Relaxed structures: amorphous SiO2/HfO2 with an oxide layer of 75% Ti and 25% Pa

Each slab has the added oxide between SiO2 below and HfO2 above. Learned potentials melted, quenched and relaxed it. DFT then relaxed only its middle, for up to 12 steps.

A slab (Hf24O113Pa2Si24Ti6), relaxed in r2SCAN:
169
Lattice="10.5 0 0 0 10.5 0 0 0 29" pbc="T T F"
O 8.543 4.627 5.229
O 1.223 1.496 5.26
O 0.797 4.043 5.253
O 10.306 6.548 5.251
O 3.434 2.932 5.544
O 5.775 4.204 5.49
O 0.224 9.252 5.589
Si 10.056 5 5.733
Si 1.808 2.898 5.869
Si 1.114 0.074 6.041
Si 7.151 4.893 6.053
O 6.842 6.506 6.085
O 2.092 7.518 6.081
Si 0.482 7.724 6.133
O 2.669 10.062 6.095
Si 4.738 3.371 6.447
O 4.549 8.046 6.391
Si 3.081 8.616 6.729
Si 5.918 7.465 7.022
O 5.706 2.26 7.217
O 0.391 0.531 7.41
O 10.038 4.964 7.365
O 1.788 3.089 7.507
O 7.397 4.171 7.5
O 6.677 8.809 7.504
O 8.363 1.619 7.595
O 4.088 4.281 7.643
O 0.072 7.45 7.709
Si 7.131 2.637 7.984
Si 9.507 0.617 8.217
O 5.611 6.534 8.314
O 2.691 8.867 8.294
O 8.942 9.605 8.322
Si 2.647 4.184 8.379
O 1.87 5.605 8.368
Si 0.286 5.98 8.389
Si 7.537 9.067 8.85
O 6.931 2.579 9.597
O 7.634 7.65 9.593
O 9.936 1.105 9.735
O 3.157 3.39 9.657
Si 6.443 6.529 9.733
O 10.082 6.013 9.828
O 6.665 10.055 9.788
Si 2.577 9.114 9.877
O 7.434 5.295 10.252
O 4.121 9.24 10.304
O 1.762 10.475 10.277
O 2.019 7.777 10.634
O 4.918 1.195 10.701
Si 5.342 10.121 10.746
Si 0.65 1.077 10.828
Si 8.903 5.654 10.897
Si 6.184 2.216 10.98
O 1.239 2.627 11.046
O 5.43 6.72 10.953
Ti 3.223 3.068 11.411
O 5.29 3.458 11.57
O 9.509 4.377 11.663
O 2.612 4.649 11.765
O 7.187 1.433 12.023
O 8.638 6.843 11.983
Ti 0.758 4.254 12.232
Si 1.508 7.594 12.168
O 0.205 8.538 12.224
O 5.797 9.748 12.25
O 0.303 0.781 12.37
O 8.375 9.446 12.474
Pa 5.499 5.466 12.737
O 0.918 6.178 12.785
Si 9.253 8.131 12.795
Si 7.174 10.469 12.796
O 2.804 2.309 13.14
O 2.729 8.088 13.122
O 6.748 4.26 13.812
O 0.513 3.764 13.898
O 3.945 4.643 13.981
Hf 1.109 1.408 14.062
O 5.999 6.59 14.332
O 9.457 7.62 14.338
O 7.013 0.004 14.388
O 1.996 10.232 14.548
Si 2.683 8.78 14.604
O 4.679 1.408 14.653
Ti 3.744 3.016 14.775
O 9.891 1.16 14.959
Pa 0.039 5.977 15.228
O 4.219 8.895 15.198
Ti 5.387 10.418 15.21
O 1.72 7.807 15.531
O 8.7 5.364 15.593
O 2.195 2.597 15.689
Hf 6.681 5.138 15.65
O 5.234 3.601 16.034
Si 9.203 1.342 16.381
O 8.217 2.631 16.58
O 8.378 0.052 17.041
O 6.096 6.678 16.96
O 5.736 10.309 16.955
O 0.484 4.641 17.086
O 10.333 7.064 17.165
O 10.472 1.787 17.375
O 3.343 7.093 17.452
Hf 4.957 8.365 17.543
O 0.091 9.581 17.528
O 3.179 9.638 17.471
O 3.328 4.438 17.559
Hf 1.755 3.049 17.692
Hf 1.661 8.267 17.663
Hf 8.862 8.494 17.724
Ti 4.959 3.401 17.848
O 6.857 4.5 17.781
O 3.711 2.027 17.964
O 6.927 8.575 18.241
Ti 7.944 2.994 18.357
O 6.258 2.093 18.552
Hf 6.943 0.137 18.821
Hf 10.394 5.618 18.857
O 8.637 6.785 18.936
Hf 3.257 0.371 19.038
Hf 10.426 0.488 19.032
Hf 3.3 5.819 19.027
Hf 6.675 6.184 18.977
O 1.604 1.64 19.213
O 1.477 6.898 19.174
O 8.58 1.508 19.262
O 4.968 7.148 19.323
O 8.902 4.214 19.416
O 1.571 4.341 19.439
O 5.046 4.523 19.446
O 5.061 9.879 19.431
O 8.821 9.535 19.466
O 1.63 9.594 19.489
O 3.385 0.287 21.11
O 6.89 0.287 21.11
O 10.378 0.291 21.115
O 3.394 5.542 21.115
O 6.889 5.54 21.119
O 10.388 5.543 21.124
O 3.389 3.014 21.301
O 6.888 3.013 21.31
O 10.386 3.017 21.313
O 3.384 8.262 21.309
O 6.888 8.259 21.311
O 10.383 8.262 21.316
Hf 1.639 4.133 21.599
Hf 5.139 4.131 21.598
Hf 8.636 4.132 21.605
Hf 1.634 9.379 21.598
Hf 5.137 9.376 21.593
Hf 8.634 9.38 21.599
Hf 3.387 1.544 22.692
Hf 6.885 1.54 22.696
Hf 10.384 1.544 22.7
Hf 3.387 6.793 22.702
Hf 6.886 6.792 22.706
Hf 10.386 6.795 22.709
O 5.137 0.248 23.062
O 8.632 0.249 23.073
O 1.634 0.252 23.066
O 1.639 2.692 23.122
O 5.133 2.69 23.122
O 8.634 2.691 23.13
O 1.645 5.501 23.074
O 5.137 5.498 23.075
O 8.635 5.5 23.081
O 1.636 7.944 23.13
O 5.136 7.942 23.125
O 8.634 7.943 23.134

A slab (Hf24O113Pa2Si24Ti6), relaxed in r2SCAN:
169
Lattice="10.5 0 0 0 10.5 0 0 0 29" pbc="T T F"
O 5.078 5.465 5.223
O 4.267 8.167 5.169
O 4.216 2.88 5.298
O 3.462 0.288 5.412
O 9.48 2.924 5.609
O 1.594 2.156 5.691
O 6.843 3.628 5.662
Si 5.203 6.975 5.848
O 1.657 8.867 5.808
Si 5.261 3.991 5.923
Si 3.259 9.254 5.92
O 10.28 0.239 6.045
Si 3.172 1.799 5.968
O 6.788 7.422 5.951
O 8.656 5.58 6.132
Si 0.085 1.847 6.241
Si 8.335 3.964 6.236
O 9.494 8.159 6.181
Si 0.212 9.227 6.532
Si 8.275 7.118 6.612
O 4.516 6.729 7.288
O 4.916 3.97 7.535
O 3.715 9.208 7.49
O 3.427 1.845 7.579
O 0.013 2.103 7.842
O 8.313 3.641 7.817
O 8.092 7.309 8.233
O 0.502 9.185 8.15
Si 3.869 7.798 8.288
Si 4.4 2.756 8.508
Si 9.313 2.744 8.71
O 2.362 7.375 8.716
O 5.733 1.923 8.903
Si 1.079 8.16 9.242
O 8.323 1.603 9.358
O 10.413 7.109 9.588
O 3.673 3.48 9.74
Si 8.815 7.351 9.681
O 4.346 8.409 9.777
O 10.137 3.447 9.91
Si 6.839 1.46 10.006
O 8.615 8.798 10.405
O 1.715 8.982 10.475
O 8.158 6.185 10.584
O 6.617 10.432 10.566
Si 3.303 9.085 10.86
O 1.13 1.436 11.103
Si 3.339 4.201 11.148
O 6.675 2.521 11.233
Si 0.489 2.947 11.201
O 3.394 5.84 11.229
O 3.421 0.135 11.332
O 1.772 3.916 11.423
Si 7.489 9.346 11.457
O 6.855 7.911 12.034
Si 7.701 6.487 12.119
Si 2.168 0.799 12.168
O 4.458 3.793 12.236
O 3.384 8.233 12.257
O 9.985 2.938 12.437
O 1.214 6.513 12.544
Si 2.808 6.712 12.455
Ti 6.276 3.432 12.713
O 6.888 5.205 12.678
O 7.965 10.168 12.773
O 9.063 6.758 12.987
O 2.709 2.011 13.129
O 1.538 10.319 13.312
O 5.236 9.784 13.54
Si 10.487 6.278 13.611
O 7.72 2.61 13.686
O 3.547 6.573 13.917
O 5.258 2.144 13.983
Ti 9.485 3.157 14.188
O 10.354 4.789 14.181
Si 3.707 2.481 14.313
Pa 6.957 0.52 14.478
Ti 4.471 8.582 14.485
O 10.44 1.763 14.906
O 3.481 4.004 14.855
O 0.447 7.19 14.861
O 5.661 7.205 15.09
Hf 1.404 0.502 15.155
Ti 4.329 5.547 15.299
O 5.954 4.604 15.53
O 3.108 1.622 15.61
O 2.968 9.167 15.616
O 8.033 9.242 15.864
O 8.591 3.689 15.953
O 5.46 9.499 16.041
O 7.108 1.452 16.053
Hf 1.517 7.802 16.305
O 0.451 9.622 16.271
Si 7.341 4.614 16.352
Ti 6.776 8.005 16.42
O 3.187 6.326 16.525
O 7.763 6.202 16.611
Hf 9.229 9.904 17.529
Hf 4.071 9.731 17.602
O 10.225 1.205 17.724
O 0.117 7.446 17.737
O 4.974 1.079 17.817
O 5.276 7.704 17.802
O 1.913 3.954 17.904
O 7.111 4.067 17.904
O 2.44 0.645 18.004
Pa 3.478 2.64 18.03
O 4.513 4.695 18.118
O 9.74 4.511 18.236
O 2.678 8.156 18.178
O 7.875 8.201 18.152
O 7.836 0.756 18.298
Hf 8.816 2.632 18.281
Ti 3.809 6.409 18.522
Hf 9.02 6.352 18.458
O 10.288 9.57 19.248
O 5.029 9.654 19.399
Hf 0.97 0.834 19.507
Hf 6.264 0.893 19.549
Hf 0.812 4.341 19.572
Hf 6.029 4.418 19.609
Hf 1.124 7.984 19.596
Hf 6.355 8.053 19.617
O 4.987 2.696 19.706
O 10.232 2.594 19.792
O 2.396 6.14 19.814
O 7.561 6.16 19.912
O 5.033 6.333 19.904
O 2.283 2.582 19.978
O 7.521 2.733 19.989
O 10.361 6.274 19.96
O 2.129 9.699 20.168
O 7.399 9.693 20.19
O 1.119 0.928 21.698
O 6.369 0.925 21.699
O 1.119 4.426 21.7
O 6.366 4.428 21.7
O 1.119 7.928 21.697
O 6.369 7.923 21.698
O 3.646 0.928 21.899
O 8.899 0.924 21.898
O 3.646 4.43 21.898
O 8.896 4.422 21.899
O 3.647 7.928 21.896
O 8.897 7.925 21.896
Hf 2.536 2.678 22.183
Hf 7.786 2.673 22.184
Hf 2.535 6.179 22.183
Hf 7.786 6.174 22.183
Hf 2.536 9.677 22.183
Hf 7.787 9.676 22.183
Hf 5.121 0.926 23.285
Hf 10.375 0.923 23.286
Hf 5.121 4.427 23.287
Hf 10.372 4.422 23.286
Hf 5.124 7.926 23.285
Hf 10.371 7.923 23.284
O 1.17 2.675 23.656
O 3.976 2.679 23.711
O 6.417 2.675 23.655
O 9.229 2.673 23.711
O 1.17 6.177 23.657
O 3.979 6.18 23.71
O 6.42 6.178 23.657
O 9.229 6.174 23.708
O 1.17 9.675 23.656
O 3.978 9.676 23.71
O 6.419 9.678 23.655
O 9.229 9.674 23.71

A slab (Hf24O113Pa2Si24Ti6), relaxed in r2SCAN:
169
Lattice="10.5 0 0 0 10.5 0 0 0 29" pbc="T T F"
O 6.141 0.869 5.144
O 5.346 5.989 5.322
O 4.824 8.987 5.265
O 8.602 1.873 5.431
O 6.362 3.542 5.371
O 3.577 0.885 5.764
Si 7.016 2.098 5.771
Si 4.957 0.007 5.872
O 0.947 1.643 5.905
O 10.083 3.88 5.894
Si 5.143 7.518 5.932
O 1.465 5.712 5.998
O 9.335 6.486 5.955
Si 9.977 2.309 6.24
Si 5.979 4.816 6.301
O 6.708 7.78 6.412
Si 10.425 5.354 6.45
Si 2.174 0.802 6.585
O 1.809 9.721 6.557
Si 7.979 6.825 6.83
O 3.753 7.246 6.795
O 7.331 5.355 7.02
Si 2.366 6.455 7.149
O 6.782 2.084 7.384
O 5.356 10.391 7.47
O 5.014 4.557 7.581
O 1.222 7.476 7.694
O 9.706 1.882 7.786
Si 1.21 9.049 7.904
O 10.347 5.186 8.066
Si 6.513 0.741 8.241
O 2.41 1.189 8.181
O 8.545 7.534 8.15
O 10.334 9.829 8.18
O 2.702 5.34 8.276
O 7.905 10.429 8.259
Si 9.359 0.531 8.62
Si 4.13 4.897 8.897
O 2.003 9.455 9.301
O 4.655 6.314 9.524
Si 2.266 0.53 9.64
O 5.96 1.173 9.683
Si 10.164 5.134 9.659
Si 8.357 7.435 9.738
O 4.388 3.655 9.971
O 6.816 7.773 10.03
O 9.284 1.046 10.141
O 10.187 3.596 10.143
O 8.792 5.904 10.118
O 0.863 5.93 10.414
O 1.252 1.452 10.498
O 9.269 8.521 10.542
O 3.575 0.523 10.602
Si 5.401 7.252 10.583
Si 10.317 2.137 10.795
Ti 5.207 2.2 10.995
O 4.53 8.561 10.976
Si 4.072 9.9 11.721
O 6.776 2.463 11.806
O 5.69 6.353 11.858
Si 1.246 5.844 11.981
Si 9.343 8.948 12.121
O 2.504 4.864 12.154
O 9.81 2.165 12.321
O 5.161 0.328 12.448
O 8.275 10.1 12.477
Ti 8.146 1.449 12.648
O 1.725 7.27 12.555
O 0.32 9.468 12.586
O 4.189 2.603 12.777
O 10.428 5.309 12.787
O 2.921 9.576 12.831
O 9.115 7.558 12.915
O 7.718 5.271 13.147
Si 1.603 8.718 13.249
Si 6.281 6.055 13.316
Ti 3.631 4.237 13.424
Si 9.124 6.024 13.423
O 5.106 5.155 13.943
O 6.646 7.425 14.09
Ti 4.583 1.235 14.187
O 7.973 1.709 14.362
O 2.675 4.053 14.902
O 1.454 8.468 14.877
O 5.894 0.176 14.973
O 9.305 6.098 15.043
O 3.119 1.134 15.153
O 5.198 2.596 15.441
O 4.522 8.032 15.488
Pa 6.663 8.809 15.691
O 8.785 8.778 15.715
Hf 7.009 1.958 16.089
Hf 10.366 7.657 16.075
O 8.387 3.534 16.263
O 6.4 5.404 16.305
Hf 3.203 2.842 16.371
Ti 3.1 7.856 16.479
Ti 8.168 5.226 16.56
O 1.674 6.564 16.776
O 7.163 0.179 17.14
O 9.657 6.223 17.384
O 1.513 2.321 17.451
O 6.791 7.735 17.538
O 3.236 9.355 17.526
O 4.073 4.164 17.704
O 0.35 8.425 17.934
O 3.981 1.577 17.971
O 4.013 7.039 17.951
O 7.087 2.467 18.137
Hf 5.49 5.632 18.088
Hf 2.3 0.491 18.293
O 7.532 5.456 18.55
O 0.308 0.546 18.827
Pa 0.733 5.925 18.785
Hf 7.106 0.544 19.109
O 9.702 4.209 19.195
Hf 0.42 2.594 19.331
O 1.813 4.237 19.313
Hf 7.446 7.834 19.417
O 5.78 9.473 19.4
Hf 4.096 2.984 19.459
Hf 3.957 8.43 19.465
O 8.539 9.598 19.471
Hf 7.667 3.674 19.588
O 5.644 4.29 19.703
Hf 0.092 9.218 19.68
O 2.26 9.626 19.821
O 2.299 1.802 19.989
O 8.891 1.869 19.973
O 2.143 7.023 19.96
O 5.618 6.971 19.951
O 9.356 7.163 19.972
O 5.638 1.68 20.062
O 0.405 3.005 21.617
O 3.898 3.007 21.615
O 7.406 3.004 21.614
O 0.403 8.254 21.612
O 3.898 8.256 21.612
O 7.406 8.254 21.609
O 0.407 0.478 21.806
O 3.906 0.481 21.806
O 7.407 0.479 21.807
O 0.409 5.726 21.808
O 3.906 5.73 21.806
O 7.408 5.728 21.801
Hf 2.156 1.598 22.099
Hf 5.658 1.596 22.098
Hf 9.158 1.596 22.099
Hf 2.156 6.847 22.098
Hf 5.658 6.846 22.093
Hf 9.159 6.845 22.094
Hf 0.407 4.261 23.201
Hf 3.906 4.264 23.198
Hf 7.408 4.262 23.194
Hf 0.406 9.509 23.196
Hf 3.906 9.513 23.196
Hf 7.407 9.508 23.195
O 2.158 0.162 23.625
O 5.657 0.16 23.624
O 9.158 0.159 23.626
O 2.156 2.971 23.571
O 5.656 2.972 23.566
O 9.157 2.969 23.569
O 2.159 5.413 23.628
O 5.66 5.412 23.621
O 9.156 5.411 23.623
O 2.154 8.22 23.567
O 5.657 8.22 23.561
O 9.156 8.217 23.564

A slab (Hf24O113Pa2Si24Ti6), relaxed in r2SCAN:
169
Lattice="10.5 0 0 0 10.5 0 0 0 29" pbc="T T F"
O 1.266 4.502 5.159
O 9.204 5.132 5.336
O 0.423 7.21 5.267
O 2.024 1.841 5.484
O 6.231 4.824 5.524
O 7.524 7.031 5.593
O 1.295 9.807 5.552
Si 0.225 5.643 5.723
O 9.134 9.117 5.707
O 6.347 9.361 5.674
O 3.734 3.728 5.868
Si 7.704 5.474 5.93
Si 2.143 3.384 5.988
Si 0.193 8.676 5.992
O 3.873 10.435 6.076
Si 2.305 0.413 6.218
Si 7.675 8.526 6.154
Si 4.957 4.532 6.552
Si 5.14 9.681 6.749
O 4.251 5.845 7.191
O 0.579 5.734 7.317
O 1.551 3.405 7.53
O 7.866 5.01 7.479
O 4.654 8.32 7.488
O 0.396 8.59 7.584
O 2.048 0.667 7.801
O 5.615 3.677 7.769
O 7.579 8.41 7.779
O 5.914 10.472 7.951
O 7.849 2.363 8.218
Si 7.139 3.821 8.298
Si 4.088 7.032 8.278
Si 1.022 4.642 8.442
O 2.556 7.418 8.628
Si 7.001 9.549 8.774
Si 1.189 8.236 8.932
O 10.4 1.402 9.069
O 8.306 10.429 9.083
Si 1.361 0.682 9.248
Si 8.78 1.448 9.228
O 10.201 4.683 9.435
O 2.201 4.901 9.546
O 4.849 6.564 9.638
O 0.107 7.345 9.725
O 1.362 9.626 9.744
O 7.137 4.229 9.836
O 6.307 9.104 10.159
O 2.305 1.491 10.28
Si 10.097 6.011 10.44
O 8.457 1.924 10.713
O 8.55 6.181 10.899
Si 2.041 4.951 11.189
Si 7.515 4.968 11.192
Si 4.839 6.287 11.244
O 0.714 5.79 11.605
O 3.43 5.633 11.72
Si 2.311 1.99 11.83
O 1.741 3.506 11.803
O 6.02 5.275 11.781
Si 6.064 9.013 11.757
O 5.224 7.636 12.003
Si 8.196 2.388 12.21
O 8.281 4.021 12.253
O 5.024 10.062 12.448
O 3.744 2.158 12.535
O 7.48 9.117 12.529
O 1.282 0.984 12.593
O 6.687 2.059 12.69
O 9.301 1.749 13.148
Si 0.045 0.84 13.621
O 8.667 7.095 13.825
Pa 5.244 2.986 13.875
O 9.998 9.844 14.02
Si 4.748 9.893 14.041
Ti 8.177 8.782 14.209
O 3.396 9.072 14.418
O 4.73 0.817 14.843
O 6.089 9.268 14.761
O 6.622 4.77 14.935
O 4.005 4.091 14.984
O 0.461 1.442 15.075
O 1.331 4.155 15.21
Hf 8.205 5.753 15.272
O 6.45 2.337 15.534
O 9.011 3.837 15.634
O 8.211 10.264 15.649
O 1.547 6.712 15.81
Ti 2.728 8.129 15.847
O 7.912 7.623 16.076
Hf 6.378 0.342 16.235
Hf 2.785 5.035 16.23
Hf 10.075 0.048 16.296
Ti 0.129 3.477 16.285
O 3.974 6.889 16.315
O 0.578 8.88 16.536
Ti 7.161 3.451 16.863
O 7.812 1.814 17.392
O 10.443 1.91 17.376
O 7.854 5.34 17.378
O 0.056 5.104 17.496
O 6.226 9.199 17.604
O 2.662 3.597 17.681
O 2.747 8.602 17.669
Hf 0.725 7.222 17.764
O 5.312 0.97 17.933
O 5.61 3.643 17.867
Hf 7.319 7.451 17.976
O 2.499 0.951 18.164
O 2.428 6.08 18.208
O 5.599 6.432 18.237
O 9.284 10.188 18.21
Ti 3.902 2.074 18.497
Ti 3.963 7.24 18.486
O 9.327 7.277 18.585
Pa 9.273 1.827 19.158
O 8.011 3.546 19.284
Hf 9.306 5.14 19.299
O 0.9 8.507 19.418
Hf 2.091 4.48 19.537
Hf 5.739 4.785 19.531
Hf 2.38 9.972 19.46
Hf 5.877 10.071 19.465
O 0.251 3.456 19.589
O 4.202 8.702 19.614
O 7.458 8.649 19.713
O 3.929 3.378 19.85
Hf 9.468 9.074 19.804
O 0.587 5.936 20.035
O 4.023 5.931 20.014
O 7.464 5.937 20.001
O 0.44 0.492 20.077
O 4.078 0.725 20.065
O 7.497 0.789 20.066
O 2.282 4.742 21.668
O 5.785 4.734 21.671
O 9.282 4.737 21.668
O 2.277 9.988 21.668
O 5.783 9.985 21.673
O 9.273 9.988 21.671
O 2.282 2.013 21.869
O 5.782 2.009 21.876
O 9.28 2.013 21.872
O 2.28 7.265 21.853
O 5.779 7.259 21.861
O 9.277 7.262 21.858
Hf 0.528 6.147 22.146
Hf 0.529 0.898 22.157
Hf 4.03 0.898 22.163
Hf 7.531 0.896 22.164
Hf 4.028 6.146 22.151
Hf 7.529 6.143 22.151
Hf 2.278 8.729 23.247
Hf 9.278 8.727 23.25
Hf 2.282 3.484 23.254
Hf 5.784 3.481 23.258
Hf 9.284 3.484 23.256
Hf 5.78 8.726 23.251
O 0.531 4.773 23.619
O 4.029 4.772 23.623
O 7.534 4.771 23.626
O 0.525 10.018 23.622
O 4.025 10.017 23.625
O 7.527 10.015 23.631
O 0.533 2.332 23.685
O 4.031 2.332 23.69
O 7.533 2.33 23.692
O 0.53 7.577 23.673
O 4.026 7.577 23.677
O 7.529 7.575 23.678

A slab (Hf24O113Pa2Si24Ti6), relaxed in r2SCAN:
169
Lattice="10.5 0 0 0 10.5 0 0 0 29" pbc="T T F"
O 4.432 2.27 5.129
O 1.666 3.479 5.246
O 6.175 0.134 5.414
O 7.003 2.709 5.547
O 9.395 3.806 5.473
O 8.606 9.774 5.798
Si 5.783 1.675 5.856
Si 3.135 2.977 5.862
O 7.207 5.324 6.089
O 6.801 7.912 6.071
O 0.163 8.031 6.121
Si 0.353 3.848 6.197
Si 7.929 3.869 6.2
Si 7.053 9.508 6.24
O 0.58 0.2 6.354
O 3.737 4.37 6.427
Si 10.016 9.482 6.537
O 2.503 6.864 6.574
O 0.433 5.36 6.814
O 2.725 1.775 6.867
Si 6.63 6.561 6.976
Si 0.928 6.899 7.027
Si 3.577 5.791 7.173
O 0.365 2.667 7.344
O 5.041 6.431 7.264
Si 1.262 1.297 7.357
O 5.627 1.62 7.49
O 8.175 3.65 7.786
O 6.676 9.743 7.813
O 9.646 9.429 8.105
O 7.392 6.573 8.421
Si 6.426 0.661 8.548
O 2.892 5.455 8.604
O 0.65 7.372 8.582
O 1.536 0.612 8.786
O 7.923 1.244 8.811
Si 8.057 2.859 9.207
Si 10.312 8.594 9.331
O 6.862 3.939 9.704
Si 7.436 5.474 9.667
O 5.617 0.276 9.86
Si 2.855 4.979 10.129
O 3.252 9.78 10.247
Si 1.857 0.068 10.259
O 3.052 3.381 10.316
O 8.909 5.553 10.316
O 9.045 8.233 10.293
O 9.106 2.886 10.425
O 5.113 8.072 10.361
O 0.717 9.425 10.395
Si 4.788 9.632 10.651
O 1.488 5.529 10.777
O 4.139 5.615 10.901
O 6.705 6.238 10.945
O 2.007 1.268 11.344
Si 5.189 6.772 11.307
Ti 8.648 6.986 11.487
Si 3.091 2.459 11.673
O 4.559 1.811 11.976
Si 9.42 2.956 12.034
O 5.153 9.803 12.202
O 0.011 4.134 12.349
Si 0.822 5.553 12.267
O 9.976 1.473 12.378
O 10.211 6.767 12.48
O 2.824 3.438 12.944
O 5.031 6.805 12.887
O 8.111 3.166 13.016
Si 4.853 0.629 13.083
O 7.89 7.603 13.069
O 1.998 6.042 13.249
O 0.347 9.603 13.451
Hf 3.717 5.125 13.748
O 3.423 0.398 13.802
Ti 10.224 0.686 13.993
O 5.992 0.81 14.17
Hf 9.579 8.273 14.177
O 5.576 4.792 14.429
Si 8.35 3.228 14.669
O 8.745 10.188 14.734
O 9.876 2.617 14.792
Pa 6.438 6.576 14.825
O 1.284 1.143 15.029
O 8.208 4.83 15.007
O 0.456 4.948 15.093
O 3.862 6.959 15.128
Si 2.845 0.709 15.266
Ti 1.278 3.292 15.358
O 0.423 7.404 15.351
O 5.963 8.776 15.426
O 2.802 4.636 15.461
O 8.346 7.355 15.648
O 7.519 2.279 15.737
Hf 6.951 0.119 15.787
O 3.37 2.093 15.916
Ti 1.925 6.339 15.861
O 3.218 9.934 16.202
Hf 9.562 5.756 16.347
Ti 4.192 8.372 16.405
O 0.928 3.289 17.006
O 6.14 6.359 16.989
O 2.828 7.439 17.248
O 0.995 5.92 17.435
O 8.051 9.661 17.385
O 5.748 0.875 17.498
O 5.593 3.528 17.533
O 8.787 4.221 17.514
O 9.145 1.51 17.906
Hf 3.975 2.243 17.88
Hf 7.379 2.685 17.948
O 5.311 8.627 17.889
O 8.985 6.748 18.044
Hf 7.284 7.83 18.005
O 1.979 1.425 18.167
Ti 0.24 2.331 18.479
O 0.877 8.861 18.868
O 3.648 3.854 19.001
Hf 1.784 7.091 19.021
Pa 5.268 5.123 19.121
Hf 8.716 10.473 19.266
Hf 8.995 5.179 19.399
Hf 5.341 10.073 19.366
Hf 2.011 10.359 19.419
O 7.186 3.947 19.503
O 10.354 3.623 19.578
O 3.547 9.144 19.595
O 3.992 1.162 19.657
O 7.217 1.226 19.675
O 7.031 6.467 19.69
O 7.199 9.099 19.658
O 0.102 0.874 19.838
O 3.66 6.438 19.766
O 0.132 6.385 19.918
O 1.896 5.21 21.473
O 5.395 5.213 21.471
O 8.905 5.212 21.473
O 1.897 10.461 21.472
O 5.399 10.465 21.472
O 8.905 10.46 21.473
O 1.897 2.489 21.668
O 5.394 2.492 21.665
O 8.894 2.489 21.67
O 1.893 7.739 21.672
O 5.393 7.74 21.668
O 8.891 7.738 21.671
Hf 0.145 1.376 21.956
Hf 3.645 1.377 21.956
Hf 7.143 1.379 21.957
Hf 0.143 6.626 21.959
Hf 3.642 6.628 21.957
Hf 7.142 6.628 21.959
Hf 1.897 3.962 23.057
Hf 5.394 3.963 23.056
Hf 8.898 3.962 23.057
Hf 1.894 9.213 23.058
Hf 5.394 9.214 23.057
Hf 8.895 9.212 23.058
O 0.146 0.006 23.43
O 3.644 0.008 23.428
O 7.146 0.007 23.427
O 0.147 5.257 23.432
O 3.644 5.258 23.43
O 7.145 5.257 23.427
O 0.146 2.816 23.48
O 3.646 2.817 23.482
O 7.142 2.818 23.481
O 0.142 8.066 23.482
O 3.645 8.068 23.483
O 7.14 8.066 23.485
